Trigonal LiGaPb2O6 from first principles

The formula and the starting structure were drawn at random, so another structure may well be more stable.

How was it computed?
The geometry is from r2SCAN (VASP, 520 eV cutoff) under symmetry constraints. Values from PBEsol (Quantum ESPRESSO) and the machine-learned potential MACE-MPA-0 follow a separate relaxation.

Computing times, on virtual CPUs of a shared Intel Xeon server
Method | k-points | One run
r2SCAN (VASP) | 6×6×6 | not given
PBEsol (Quantum ESPRESSO) | 6×6×6 | 1.8 min on 4 CPUs
MACE-MPA-0 | n/a | under 1 s on 1 CPU
One run is the wall time to compute the 10-atom cell from scratch, at fixed geometry with those k-points, plus any analysis of its bands, orbitals and charges, which differs between methods.

Where are the atoms?
data_LiGaPb2O6
_symmetry_space_group_name_H-M 'P-31m'
_symmetry_Int_Tables_number 162
_cell_length_a 5.387
_cell_length_b 5.387
_cell_length_c 4.701
_cell_angle_alpha 90
_cell_angle_beta 90
_cell_angle_gamma 120
loop_
_atom_site_label
_atom_site_fract_x
_atom_site_fract_y
_atom_site_fract_z
Li1 0 0 0.5
O1 0 0.6941 0.2535
Ga1 0 0 0
Pb1 0.3333 0.6667 0.5

Pb has 6 O at 2.20 Å.

What does the calculation predict?
Property | r2SCAN | PBEsol | MACE-MPA-0
Formation energy (eV/atom) | −1.287 | −1.181 | −1.258
Volume per atom (Å³) | 11.81 | 11.78 | 12.36
Bulk modulus (GPa) | n/a | 136 | 130
Shear modulus (GPa) | n/a | 62 | 54
Debye temperature from elasticity (K) | n/a | 400 | 379
Highest TO phonon at Γ (cm⁻¹) | n/a | 660 | 587

It has no band gap in r2SCAN.

What is known of its stability?
At 0 K, PBEsol finds a vibration that is very soft or unstable.